Relaxed structures: amorphous In57Sn19Zn17Ge7 oxide

A learned potential made each cell by melting and quenching, and DFT then relaxed it at 0 K.

A cell of the glass, with its volume free (Ge3In22O60Sn7Zn7), relaxed in r2SCAN+rVV10:
99
Lattice="10.7406 0 0 0 10.7406 0 0 0 10.7406" pbc="T T T"
O 0.334 10.178 0.063
In 3.148 4.975 0.201
O 4.584 0.23 0.293
O 9.974 2.085 0.448
O 5.793 8.204 0.474
In 9.408 8.658 0.699
O 2.133 1.196 0.87
O 4.579 3.377 0.925
O 1.289 4.554 1.085
O 9.192 4.864 1.141
O 7.127 2.31 1.163
O 4.536 6.107 1.32
O 0.218 7.228 1.314
O 2.954 9.07 1.265
Zn 7.816 0.505 1.658
In 0.337 0.669 1.948
Ge 5.861 3.143 2.115
O 8.033 7.839 2.124
O 9.442 10.162 2.226
In 3.385 0.451 2.445
In 4.483 8.078 2.391
Zn 1.392 8.314 2.368
O 6.644 4.543 2.819
Zn 1.622 5.493 2.827
Zn 7.073 6.455 2.936
In 9.228 4.239 3.072
O 4.932 10.022 3.208
O 1.52 10.092 3.233
O 2.707 7.116 3.294
O 5.263 2.029 3.37
O 10.385 2.073 3.368
O 7.625 0.473 3.633
In 8.924 8.779 3.738
O 2.588 1.693 3.953
O 0.216 4.858 4.034
O 5.522 7.067 4.015
O 2.808 4.419 4.07
O 0.017 7.867 4.103
O 8.186 3.059 4.404
O 8.468 5.917 4.428
Sn 5.957 0.275 4.657
In 1.101 3.034 4.714
Sn 9.089 1.324 4.815
In 3.7 6.088 4.902
In 3.961 2.852 4.994
O 7.461 9.012 5.209
In 1.164 9.329 5.191
In 7.085 4.619 5.265
O 9.837 10.184 5.268
O 5.08 4.512 5.622
In 10.447 6.391 5.57
O 5.103 9.809 5.974
O 10.421 2.045 6.14
In 6 7.867 6.088
O 5.266 1.633 6.153
O 4.049 7.463 6.378
O 7.7 0.753 6.454
O 2.32 2.784 6.538
O 2.243 10.539 6.472
O 1.213 7.698 6.611
O 0.113 4.743 6.827
Sn 8.52 9.573 6.88
O 7.5 3.442 6.952
O 6.712 6.079 7.046
O 9.295 7.61 6.985
O 3.087 5.327 7.242
Zn 1.221 1.207 7.339
Sn 4.027 10.616 7.413
Ge 6.678 1.954 7.625
In 9.486 3.326 7.609
In 5.095 4.913 7.772
Sn 1.704 4.129 7.982
In 2.868 7.347 8.073
O 7.115 8.708 8.141
O 10.017 10.187 8.067
Zn 0.093 8.32 8.269
O 5.723 0.617 8.463
In 8.108 6.628 8.53
O 5.554 3.103 8.629
O 0.454 2.536 8.702
O 4.167 9.14 8.807
O 2.821 0.765 8.859
O 8.15 2.015 8.921
O 9.302 4.778 9.214
O 1.69 8.462 9.33
O 1.418 5.672 9.385
O 4.352 6.169 9.416
O 2.81 3.411 9.614
In 9.6 0.604 9.729
O 9.612 7.409 9.765
In 6.047 9.753 9.834
In 4.35 1.997 9.992
O 6.935 5.663 10.106
Sn 2.493 10.025 10.305
In 8.28 3.486 10.579
Zn 1.124 2.684 10.686
Sn 10.613 5.791 10.697
Ge 5.567 6.564 10.683
O 7.975 10.244 10.68

A cell of the glass, with its volume free (Ge3In22O61Sn8Zn6), relaxed in r2SCAN+rVV10:
100
Lattice="10.8657 0 0 0 10.8657 0 0 0 10.8657" pbc="T T T"
O 7.762 7.183 0.177
In 10.224 1.894 0.57
O 5.454 5.675 0.575
In 8.756 9.399 0.556
O 10.424 10.648 0.633
O 3.151 3.692 0.796
In 2.23 7.453 0.95
O 0.863 5.874 1.005
Sn 5.992 7.761 0.959
O 2.639 0.363 1.101
In 9.424 5.842 1.07
In 6.959 2.982 1.413
Ge 4.241 4.798 1.549
O 9.699 7.866 1.526
O 4.171 8.577 1.502
O 6.851 9.683 1.507
In 4.727 10.665 1.566
O 0.057 3.444 1.904
O 8.596 1.766 1.978
O 8.079 4.654 2.159
O 3.273 6.072 2.24
O 1.288 8.814 2.228
O 5.86 1.413 2.401
O 5.355 4.01 2.666
O 6.059 7.283 2.896
In 1.33 4.841 2.99
In 1.825 10.682 3.029
In 7.513 0.27 3.147
Sn 10.387 8.243 3.323
Zn 9.738 2.75 3.404
O 10.616 6.19 3.414
Zn 4.126 7.551 3.355
In 6.736 5.476 3.524
Zn 4.425 2.285 3.649
O 9.16 9.896 3.566
O 3.761 0.297 3.681
O 0.543 1.227 3.893
O 2.797 3.528 3.888
O 2.272 6.381 4.495
O 8.881 7.427 4.637
O 10.749 3.919 4.726
O 0.721 9.198 4.688
O 8.485 1.553 4.751
O 3.856 8.565 4.92
O 6.489 10.469 5.002
O 7.962 4.851 5.051
Zn 3.562 5.027 5.116
In 10.171 0.109 5.182
Sn 9.826 5.663 5.235
O 5.394 5.858 5.198
O 5.466 2.733 5.256
In 1.408 2.616 5.392
In 7.789 8.89 5.605
Sn 1.955 7.929 5.743
In 4.226 10.499 5.773
Sn 6.936 1.614 6.102
O 2.748 1.237 6.305
Zn 4.995 7.534 6.253
O 2.553 4.043 6.54
O 0.285 6.857 6.477
O 9.35 9.722 6.587
Sn 6.857 5.168 6.716
O 0.249 1.229 6.794
O 2.317 9.62 6.82
O 7.035 7.351 6.964
In 4.15 2.762 7.09
O 3.196 7.038 7.093
O 5.197 0.984 7.181
O 9.346 5.207 7.23
O 7.383 3.269 7.26
Ge 1.625 0.243 7.543
O 5.054 4.763 7.489
O 5.032 9.21 7.472
O 7.564 0.58 7.66
Zn 2.704 5.332 7.979
Ge 10.495 6.279 8.07
In 9.374 0.046 8.38
O 0.396 10.247 8.636
O 0.958 5.467 8.839
O 7.096 5.545 8.839
In 3.758 8.125 8.832
In 5.97 10.656 8.814
O 2.72 0.398 8.953
O 9.592 7.411 9.011
Sn 7.558 7.55 9.028
O 3.864 3.276 9.111
In 8.319 3.512 9.108
Sn 5.224 4.769 9.535
O 7.957 9.561 9.453
O 3.655 6.062 9.586
O 9.082 1.689 9.705
O 5.674 8.194 9.831
O 2.191 8.484 10.081
O 1.14 2.247 10.301
O 6.51 3.349 10.305
In 3.277 1.834 10.435
O 9.671 4.453 10.382
O 5.061 0.562 10.502
In 1.362 10.329 10.47
In 1.001 4.262 10.589

A cell of the glass, with its volume free (Ge2In22O58Sn7Zn7), relaxed in r2SCAN+rVV10:
96
Lattice="10.788 0 0 0 10.788 0 0 0 10.788" pbc="T T T"
O 4.357 3.812 0.132
In 7.407 0.382 0.647
In 10.397 1.647 0.564
O 3.853 6.598 0.616
Ge 0.565 5.155 0.678
Zn 5.103 2.153 0.757
O 9.575 5.528 0.833
O 6.994 7.323 0.762
O 0.989 3.441 0.96
O 5.594 9.601 1.184
In 5.438 5.416 1.257
O 3.139 1.483 1.519
O 10.425 8.605 1.517
O 8.547 2.146 1.576
Zn 8.273 4.077 1.586
O 2.873 9.415 1.805
O 5.944 1.204 2.13
O 0.49 0.69 2.192
O 1.04 6.017 2.177
In 3.18 7.466 2.41
O 8.09 10.05 2.413
Sn 6.621 8.514 2.504
O 6.396 4.145 2.67
In 9.886 6.828 2.71
In 4.266 10.757 2.706
Sn 1.864 2.147 2.929
O 5.348 6.84 2.933
Sn 10.028 10.051 2.986
O 2.991 3.865 3.061
Zn 7.177 2.206 3.15
O 8.955 4.958 3.455
O 7.993 7.485 3.523
O 0.543 3.223 3.923
O 5.429 9.471 3.93
In 6.984 5.679 4.075
O 10.419 8.392 4.107
O 2.674 0.688 4.152
In 1.568 5.106 4.219
O 2.399 7.065 4.225
Zn 4.348 3.869 4.347
O 10.123 0.413 4.618
O 4.882 1.965 4.89
O 7.942 2.396 4.87
In 9.671 3.675 5.056
Zn 1.004 0.23 5.486
O 5.737 4.697 5.469
O 3.082 4.902 5.684
In 9.062 7.936 5.652
O 0.014 5.324 5.764
In 5.934 9.119 5.9
O 7.897 9.635 5.932
O 7.563 6.531 5.997
Zn 3.118 6.96 5.984
Sn 3.621 0.872 6.076
In 6.327 2.771 6.196
In 8.88 0.665 6.312
O 2.423 9.974 6.36
O 2.033 2 6.544
O 4.904 7.47 6.485
O 9.733 2.66 6.907
O 5.054 10.592 7.038
Sn 6.031 5.984 7.215
O 10.291 7.85 7.236
O 10.693 0.047 7.331
In 3.132 3.817 7.36
O 7.344 1.464 7.531
O 4.627 2.319 7.584
O 2.022 7.031 7.643
In 1.093 9.06 7.702
O 6.759 4.17 7.833
In 0.125 5.943 7.812
In 0.566 1.881 8.178
O 4.381 5.312 8.398
In 8.409 3.197 8.612
Sn 5.723 0.844 8.696
O 9.188 5.235 8.724
O 1.748 3.604 8.811
O 6.634 6.993 8.876
Zn 5.655 3.972 9.467
In 3.05 6.709 9.462
O 3.763 8.704 9.508
O 9.972 2.575 9.632
O 6.767 10.183 9.586
O 9.239 7.953 9.757
O 1.005 9.088 9.836
O 4.149 0.92 9.995
O 6.627 2.134 10.034
O 1.111 5.965 10.026
O 1.378 1.021 10.062
Sn 8.181 6.34 10.088
In 5.724 8.479 10.145
In 2.633 2.662 10.475
Ge 10.195 9.083 10.605
In 2.716 10.206 10.642
O 9.411 10.647 10.734
O 7.088 4.753 10.761

A cell of the glass, with its volume free (Ge3In22O59Sn7Zn6), relaxed in r2SCAN+rVV10:
97
Lattice="10.8332 0 0 0 10.8332 0 0 0 10.8332" pbc="T T T"
Sn 8.111 6.094 0.016
O 8.597 4.091 0.076
Zn 4.398 5.507 0.329
O 8.037 10.584 0.347
O 1.265 9.458 0.535
Sn 3.45 2.059 0.625
O 9.675 7.245 0.649
O 0.459 4.171 0.746
O 1.515 1.295 0.792
O 5.513 1.966 0.916
O 3.387 3.997 1.204
In 6.922 3.469 1.26
O 5.413 9.733 1.287
In 10.46 2.392 1.602
O 2.052 6.812 1.607
O 4.819 6.733 1.761
Sn 6.341 7.993 1.83
O 7.476 6.155 1.956
In 8.378 0.055 2.323
In 1.701 4.855 2.272
Sn 1.5 10.509 2.257
O 10.471 0.341 2.439
O 8.479 2.303 2.363
O 3.271 0.967 2.493
O 8.002 8.816 2.732
In 9.214 6.956 2.809
In 5.005 10.589 3.1
O 10.251 5.121 3.186
In 3.522 7.287 3.208
O 6.396 3.712 3.261
O 2.657 9.228 3.312
O 0.972 3.064 3.403
O 6.879 0.481 3.72
O 5.281 8.488 3.817
O 10.518 8.215 3.916
O 2.137 5.965 4.068
O 3.63 3.678 4.257
In 2.755 1.847 4.426
Ge 10.533 3.909 4.429
Ge 5.258 4.282 4.446
In 7.557 2.277 4.496
O 4.903 5.959 4.707
O 1.336 0.324 4.77
O 8.175 6.806 4.794
O 4.244 0.308 4.966
O 9.581 2.584 5.07
In 0.543 6.839 5.172
In 8.967 8.718 5.282
In 6.276 7.334 5.39
In 2.706 9.702 5.409
Zn 2.41 4.703 5.562
O 6.105 3.443 5.758
O 0.258 4.851 5.808
O 1.909 2.648 6.23
O 7.134 9.072 6.217
O 1.897 8.005 6.26
In 0.216 1.269 6.377
O 9.903 10.198 6.427
O 7.235 1.11 6.459
In 5.635 10.517 6.506
O 10.112 7.4 6.847
O 3.993 9.35 7.121
O 2.982 5.252 7.26
O 4.513 1.371 7.482
O 5.595 6.994 7.499
Sn 6.254 2.461 7.625
In 0.395 8.96 7.711
In 3.168 3.166 7.829
Zn 9.721 5.821 7.828
In 3.403 7.237 7.823
O 9.714 1.621 7.9
O 7.752 3.898 7.879
O 1.38 0.204 8.004
In 8.435 10.8 7.986
In 6.289 5.316 8.51
Zn 3.287 10.661 8.484
O 5.01 3.725 8.567
O 6.529 10.044 8.631
O 10.419 4.248 8.735
Zn 6.691 8.147 8.739
O 8.117 6.479 8.819
O 2.068 8.635 8.925
Sn 8.949 2.908 9.245
O 9.879 9.679 9.224
O 7.246 1.69 9.267
O 2.138 3.189 9.615
O 1.051 6.174 9.623
Ge 0.919 4.454 9.902
O 3.764 6.876 9.921
In 0.515 0.307 9.961
O 3.916 0.589 10.14
In 6.077 0.233 10.523
O 10.002 1.772 10.512
O 6.234 5.055 10.633
Sn 1.999 7.632 10.66
O 7.038 7.905 10.7
Zn 8.944 8.932 10.809

A cell of the glass, with its volume free (Ge2In22O60Sn8Zn7), relaxed in r2SCAN+rVV10:
99
Lattice="10.8854 0 0 0 10.8854 0 0 0 10.8854" pbc="T T T"
O 9.867 2.052 0.066
O 4.903 2.42 0.491
O 1.993 1.487 0.626
Sn 3.874 8.287 0.712
O 9.394 10.051 0.688
In 1.218 6.301 0.769
In 6.669 6.481 0.943
O 6.697 0.251 1.014
O 2.048 4.311 1.019
In 0.665 10.008 1.017
O 10.882 7.983 1.14
In 10.173 3.904 1.234
O 3.154 6.759 1.848
O 5.583 8.256 1.958
O 2.474 9.357 2
O 8.371 3.343 2.092
In 5.406 1.834 2.417
In 3.538 4.721 2.387
O 5.559 5.334 2.389
O 0.075 0.375 2.577
O 0.006 5.668 2.552
O 8.041 6.446 2.557
Zn 6.762 9.778 2.62
In 1.789 1.588 2.857
O 0.335 3.07 3.034
In 9.838 7.434 2.986
O 3.56 2.705 3.07
Zn 9.394 2.374 3.438
In 7.478 4.656 3.519
O 5.714 0.229 3.647
O 8.485 9.087 3.588
In 4.943 7.01 3.687
Ge 2.151 9.269 3.737
O 8.409 0.853 3.945
O 0.395 8.906 3.909
O 6.228 2.938 4.017
Sn 10.003 10.513 4.243
O 2.41 0.045 4.251
In 0.163 4.672 4.411
O 3.505 5.411 4.377
O 3.218 8.191 4.623
O 9.081 3.894 4.804
O 5.881 8.35 4.898
Sn 6.774 1.246 5.096
O 6.209 5.447 5.135
O 0.623 6.525 5.199
O 10.88 1.111 5.312
In 4.7 4.017 5.46
Sn 7.762 8.608 5.548
O 8.779 6.87 5.618
In 2.543 6.642 5.969
O 9.36 9.708 6.035
Zn 1.691 0.37 6.105
O 6.748 10.403 6.182
O 5.21 2.151 6.281
In 9.808 2.568 6.526
O 0.285 4.144 6.494
O 2.463 2.203 6.614
O 7.84 1.959 6.669
In 4.98 9.241 6.683
In 7.339 5.739 6.836
O 3.491 4.952 7.013
O 3.606 10.741 6.979
In 10.426 6.384 7.056
O 1.183 9.58 7.063
Ge 3.914 1.525 7.294
O 6.825 7.821 7.345
Zn 1.885 3.899 7.497
O 3.674 7.843 7.582
O 1.473 6.54 7.848
Zn 7.281 0.58 7.922
In 10.159 10.088 7.905
O 8.967 5.2 7.953
O 10.347 1.267 8.094
O 5.964 4.804 8.127
Sn 1.68 8.431 8.625
O 5.766 10.217 8.629
In 4.257 6.115 8.706
O 10.391 8.09 8.687
O 4.289 2.015 8.971
O 8.368 10.326 9.141
O 1.648 3.148 9.245
In 6.848 8.588 9.28
O 7.014 1.811 9.63
Sn 6.029 3.593 9.749
In 0.613 1.438 9.774
Zn 8.83 5.541 9.816
O 0.906 10.163 9.794
O 4.251 4.588 10.161
In 5.178 0.468 10.288
O 5.27 7.339 10.25
O 2.424 7.498 10.258
O 8.041 7.368 10.425
Zn 9.67 8.376 10.52
O 10.528 5.276 10.649
Sn 3.01 3.051 10.658
O 7.282 4.732 10.744
O 3.775 9.993 10.68
Sn 8.395 0.709 10.855

A cell of the glass, with its volume free (Ge3In22O60Sn7Zn7), relaxed in r2SCAN+rVV10:
99
Lattice="10.8242 0 0 0 10.8242 0 0 0 10.8242" pbc="T T T"
Zn 0.042 3.119 0.145
O 4.811 7.132 0.295
O 2.169 6.831 0.57
O 3.019 9.371 0.567
O 5.912 10.023 0.74
In 1.479 10.772 0.714
O 1.61 4.202 0.921
O 7.541 7.93 0.897
Ge 5.979 3.762 1.141
O 3.356 1.162 1.208
O 10.085 7.372 1.272
O 8.651 10.552 1.25
O 0.605 1.684 1.374
O 6.537 2.137 1.46
O 4.292 4.017 1.466
Zn 0.728 5.855 1.509
Sn 8.349 6.136 1.585
O 9.762 4.651 1.794
In 3.596 7.794 1.993
O 6.765 4.91 2.249
In 2.391 2.794 2.281
Sn 7.261 9.469 2.315
Zn 10.119 0.561 2.471
O 0.745 9.797 2.491
Zn 4.28 0.285 2.654
O 9.099 2.233 2.793
O 6.102 0.016 3.341
Ge 9.943 3.715 3.254
In 10.462 8.013 3.323
In 7.222 1.845 3.441
O 0.647 6.185 3.419
O 3.708 6.372 3.462
O 8.574 6.613 3.547
O 6.306 8.063 3.454
O 3.53 9.398 3.508
O 0.77 3.345 3.701
O 8.82 9.333 3.658
O 2.779 1.122 3.758
O 3.35 3.727 4.011
In 5.119 4.925 4.073
Sn 1.686 10.279 4.302
O 10.719 0.532 4.466
In 2.074 5.416 4.643
O 5.961 2.954 4.654
Ge 7.513 7.362 4.824
O 9.356 3.86 4.944
In 5.223 9.243 4.862
O 0.885 8.559 4.958
O 7.953 1.088 5.332
Zn 9.14 10.365 5.328
O 6.201 6.226 5.421
In 3.193 2.2 5.509
In 10.794 2.285 5.553
O 7.12 8.866 5.832
O 8.913 7.136 6.046
O 5.053 0.114 6.072
Zn 9.649 5.362 6.087
O 2.101 0.211 6.195
O 3.498 5.275 6.181
Sn 6.319 1.7 6.268
O 1.619 3.222 6.356
O 4.178 8.275 6.416
O 0.73 5.868 6.544
In 0.321 7.895 6.876
O 4.546 2.36 7.037
O 9.898 9.666 7.002
Sn 4.738 6.508 7.128
O 10.325 1.548 7.426
In 3.573 10.098 7.419
In 8.192 8.537 7.644
O 8.896 4.845 7.823
O 5.659 4.851 7.794
O 7.131 2.524 7.883
In 2.024 4.599 7.853
O 1.767 8.857 8.053
In 0.666 10.799 8.154
In 9.203 2.894 8.426
O 6.472 7.35 8.47
O 3.277 6.32 8.716
Sn 5.192 3.102 8.757
O 9.865 7.592 8.819
In 7.251 5.447 8.923
O 2.613 0.449 9.007
O 4.577 9.273 9.144
O 0.331 4.155 9.218
O 3.351 3.651 9.304
Zn 10.13 5.751 9.263
O 7.736 9.583 9.488
O 5.687 1.377 9.694
In 2.739 8.079 9.741
O 0.103 10.174 10.107
Sn 6.09 8.435 10.236
O 9.078 2.252 10.34
O 6.16 4.147 10.267
In 4.196 0.189 10.409
O 8.528 5.666 10.487
In 9.484 8.806 10.626
In 7.523 0.911 10.681
In 3.319 5.146 10.78
